Relaxed crystal structures

GdFePd6 (Fm-3m), relaxed in r2SCAN:
{"group": "Fm-3m", "cell": {"a": 7.984}, "sites": [["Gd", "4a", 0, 0, 0], ["Fe", "4b", 0.5, 0.5, 0.5], ["Pd", "24d", 0, 0.25, 0.25]]}

Ti2FeNiSn2 (P-4m2), relaxed in r2SCAN:
{"group": "P-4m2", "cell": {"a": 4.23, "c": 5.992}, "sites": [["Fe", "1a", 0, 0, 0], ["Ni", "1c", 0.5, 0.5, 0.5], ["Sn", "2g", 0, 0.5, 0.2468], ["Ti", "2g", 0, 0.5, 0.7398]]}

GdFeNi2Cu2 (Cmmm), relaxed in r2SCAN:
{"group": "Cmmm", "cell": {"a": 5.08, "b": 8.399, "c": 4.007}, "sites": [["Gd", "2a", 0, 0, 0], ["Fe", "2c", 0.5, 0, 0.5], ["Cu", "4i", 0, 0.3339, 0], ["Ni", "4f", 0.25, 0.25, 0.5]]}

GdFeCoNi3 (Amm2), relaxed in r2SCAN:
{"group": "Amm2", "cell": {"a": 3.945, "b": 4.994, "c": 8.467}, "sites": [["Gd", "2a", 0, 0, 0], ["Co", "2a", 0, 0, 0.3331], ["Ni", "2a", 0, 0, 0.6675], ["Fe", "2b", 0.5, 0, 0.5059], ["Ni", "4e", 0.5, 0.2506, 0.2557]]}

Gd2Fe3Ni7 (Cmmm), relaxed in r2SCAN:
{"group": "Cmmm", "cell": {"a": 4.978, "b": 8.426, "c": 7.995}, "sites": [["Gd", "4k", 0, 0, 0.2565], ["Ni", "8n", 0, 0.3368, 0.2491], ["Fe", "2c", 0.5, 0, 0.5], ["Ni", "4f", 0.25, 0.25, 0.5], ["Ni", "2b", 0.5, 0, 0], ["Fe", "4e", 0.25, 0.25, 0]]}

Gd2Fe3Ni7 (C2/m), relaxed in r2SCAN:
{"group": "I2/m", "cell": {"a": 4.923, "b": 7.959, "c": 8.553, "beta": 91.63}, "sites": [["Gd", "4h", 0.5, 0.2551, 0], ["Fe", "2a", 0, 0, 0], ["Ni", "2b", 0, 0.5, 0], ["Fe", "4i", 0.2565, 0, 0.2526], ["Ni", "4i", 0.7512, 0, 0.2482], ["Ni", "8j", 0.4919, 0.2514, 0.3359]]}

Gd2Fe3Ni7 (R3m), relaxed in r2SCAN:
{"group": "R3m", "cell": {"a": 4.938, "c": 23.338}, "sites": [["Gd", "3a", 0, 0, 0], ["Gd", "3a", 0, 0, 0.4959], ["Fe", "3a", 0, 0, 0.131], ["Fe", "3a", 0, 0, 0.6254], ["Fe", "3a", 0, 0, 0.3067], ["Ni", "3a", 0, 0, 0.8069], ["Ni", "9b", 0.5044, 0.4956, 0.0565], ["Ni", "9b", 0.4997, 0.5003, 0.5591]]}

Gd2Fe3Ni7 (P2/m), relaxed in r2SCAN:
{"group": "P2/m", "cell": {"a": 4.929, "b": 3.972, "c": 8.559, "beta": 91.47}, "sites": [["Gd", "1e", 0.5, 0.5, 0], ["Gd", "1f", 0, 0.5, 0.5], ["Fe", "1a", 0, 0, 0], ["Ni", "1g", 0.5, 0, 0.5], ["Fe", "2m", 0.2584, 0, 0.2536], ["Ni", "2m", 0.7545, 0, 0.2492], ["Ni", "2n", 0.4992, 0.5, 0.3353], ["Ni", "2n", 0.9855, 0.5, 0.8364]]}

GdFeNi4 (Pmma), relaxed in r2SCAN:
{"group": "Pmma", "cell": {"a": 8.604, "b": 3.964, "c": 4.841}, "sites": [["Gd", "2f", 0.25, 0.5, 0.2645], ["Fe", "2a", 0, 0, 0], ["Ni", "2c", 0, 0, 0.5], ["Ni", "2e", 0.25, 0, 0.7688], ["Ni", "4j", 0.0796, 0.5, 0.7541]]}

GdFeNi4 (P6/mmm), relaxed in r2SCAN:
{"group": "P6/mmm", "cell": {"a": 8.483, "c": 3.973}, "sites": [["Gd", "1a", 0, 0, 0], ["Gd", "2c", "1/3", "2/3", 0], ["Fe", "3g", 0.5, 0, 0.5], ["Ni", "6m", 0.171, 0.342, 0.5], ["Ni", "6j", 0.3318, 0, 0]]}
